Relaxed structures: MgI2 on WTeS

In the stack, the two sheets are strained by up to about 3% to share a cell.

The stack (I18Mg9S13Te13W13), relaxed in r2SCAN+rVV10:
66
Lattice="12.2749 0 0 -6.1375 10.6304 0 0 0 24.3309" pbc="T T F"
Te 7.084 0.276 7.021
Te 3.778 1.094 7.023
Te 0.471 1.908 7.027
Te 9.44 2.726 7.026
Te 6.136 3.545 7.027
Te 2.833 4.358 7.025
Te -0.474 5.175 7.017
Te 8.491 5.998 7.019
Te 5.19 6.813 7.026
Te 1.89 7.629 7.018
Te -1.417 8.452 7.012
Te -4.724 9.271 7.022
Te 4.249 10.085 7.027
W -0.001 0.001 8.901
W 8.97 0.817 8.9
W 5.668 1.635 8.898
W 2.36 2.452 8.901
W -0.948 3.272 8.897
W 8.024 4.092 8.898
W 4.719 4.905 8.901
W 1.413 5.72 8.891
W -1.892 6.544 8.883
W 7.079 7.364 8.896
W 3.774 8.175 8.898
W 0.473 8.994 8.885
W -2.831 9.815 8.89
S -0.482 5.185 10.342
S 8.498 6.007 10.346
S 1.88 7.625 10.345
S -1.412 8.449 10.333
S 7.084 0.265 10.351
S 3.783 1.087 10.353
S 0.469 1.911 10.361
S 9.438 2.729 10.357
S 6.138 3.544 10.363
S 2.827 4.36 10.358
S 5.191 6.815 10.358
S -4.715 9.273 10.353
S 4.248 10.081 10.361
I 10.54 1.356 13.945
I 8.495 4.884 13.948
I 2.348 1.352 13.959
I 6.447 1.361 13.961
I 0.318 4.892 13.962
I 4.407 4.902 13.954
I -1.741 8.429 13.982
I 2.366 8.446 13.966
I 6.438 8.428 13.957
Mg 0.293 0.168 15.647
Mg 4.41 0.167 15.649
Mg 8.524 0.163 15.647
Mg 2.351 3.731 15.648
Mg 6.464 3.73 15.648
Mg -3.786 7.234 15.649
Mg 0.334 7.235 15.65
Mg -1.762 3.73 15.65
Mg 4.41 7.254 15.67
I 0.304 2.535 17.347
I 4.402 2.538 17.344
I -3.787 9.617 17.345
I 0.316 9.616 17.348
I 8.494 2.529 17.353
I -1.734 6.074 17.354
I 2.36 6.077 17.362
I 6.45 6.074 17.362
I 4.404 9.618 17.362
